Relaxed structures: SrHfO3/PbHfO3 on KTaO3(001)

Each layer is strained to the substrate's lattice, and an alloy is one ordered cell. In a superlattice, the layers' middles were held while the interfaces relaxed.

A superlattice of the two layers (Hf24O72Pb11Sr13), relaxed in r2SCAN:
120
Lattice="5.643 0 0 0 5.643 0 0 -0.1438 50.4611" pbc="T T T"
O 3.898 1.075 -0.001
Hf 2.816 2.817 -0.002
O 4.555 3.897 0.044
Hf 5.636 5.636 -0.002
Pb 2.761 0.024 2.098
O 0.157 0.06 2.115
O 2.659 2.717 2.116
Pb 0.056 2.775 2.108
O 3.914 4.525 4.118
O 4.564 1.714 4.162
Hf 2.826 2.795 4.228
Hf 0 5.617 4.227
O 1.735 1.062 4.336
O 1.093 3.887 4.279
O 2.988 2.804 6.341
Pb 5.594 2.797 6.337
Pb 2.875 5.599 6.344
O 5.477 5.58 6.341
O 1.092 1.681 8.365
O 1.73 4.502 8.365
O 3.913 1.044 8.548
Hf 2.821 2.773 8.456
O 4.551 3.866 8.548
Hf 0 5.595 8.456
Pb 0.055 2.761 10.57
O 2.646 2.761 10.57
O 0.176 5.583 10.57
Pb 2.766 5.583 10.57
O 4.551 1.657 12.593
O 3.913 4.478 12.593
Hf 2.821 2.749 12.684
Hf 0 5.571 12.684
O 1.73 1.02 12.776
O 1.092 3.842 12.776
O 2.997 2.737 14.798
Pb 5.588 2.737 14.798
Pb 2.877 5.559 14.798
O 5.467 5.559 14.798
O 1.733 4.456 16.796
O 1.097 1.63 16.857
Hf 2.826 2.726 16.911
Hf 0.002 5.546 16.913
O 3.92 0.999 17.021
O 4.564 3.807 16.982
Pb 0.053 2.753 19.012
O 2.661 2.813 19.025
O 0.163 5.441 19.026
Pb 2.769 5.495 19.053
O 4.549 1.612 21.024
Hf 2.816 2.7 21.14
O 3.902 4.443 21.146
Hf 5.638 5.527 21.142
O 1.743 0.96 21.199
O 1.104 3.81 21.285
O 5.533 -0.022 23.243
O 2.959 2.628 23.243
Sr 2.823 5.516 23.246
Pb 5.57 2.645 23.262
Hf 2.809 2.686 25.349
O 1.738 4.435 25.261
Hf 5.629 5.507 25.348
O 3.885 0.939 25.436
O 1.077 1.601 25.373
O 4.549 3.773 25.411
O 2.748 2.732 27.44
O 0.066 5.471 27.44
Sr 2.793 5.494 27.44
Sr 0 2.686 27.453
O 4.556 1.604 29.486
Hf 2.81 2.686 29.533
O 3.886 4.433 29.516
Hf 5.637 5.501 29.532
O 1.741 0.936 29.551
O 1.059 3.75 29.585
O 2.862 2.676 31.626
Sr 5.623 2.673 31.628
Sr 2.824 5.507 31.625
O 5.602 5.522 31.626
O 3.892 0.934 33.737
O 1.071 1.614 33.701
Hf 2.821 2.685 33.719
O 4.572 3.755 33.737
O 1.751 4.436 33.701
Hf 0 5.506 33.719
Sr 0.008 2.684 35.812
O 2.793 2.684 35.812
O 0.029 5.505 35.812
Sr 2.814 5.505 35.812
O 1.751 0.932 37.922
O 4.572 1.612 37.886
Hf 2.821 2.683 37.904
O 1.071 3.754 37.922
O 3.892 4.434 37.886
Hf 0 5.504 37.904
O 2.85 2.682 39.997
Sr 5.635 2.682 39.997
Sr 2.829 5.504 39.997
O 5.614 5.504 39.997
O 3.891 0.932 42.11
O 1.066 1.613 42.06
Hf 2.817 2.681 42.09
O 4.566 3.755 42.119
O 1.749 4.433 42.069
Hf 5.642 5.504 42.09
Sr 0.005 2.68 44.181
O 2.765 2.659 44.182
O 0.052 5.513 44.182
Sr 2.801 5.512 44.181
O 4.563 1.605 46.244
O 3.884 4.431 46.216
O 1.735 0.937 46.33
Hf 2.816 2.681 46.275
O 1.068 3.753 46.297
Hf 5.633 5.499 46.275
O 2.9 2.702 48.368
Sr 5.617 2.686 48.354
Sr 2.828 5.5 48.361
O 5.556 5.457 48.368
O 1.083 1.581 50.324
O 1.733 4.407 50.39
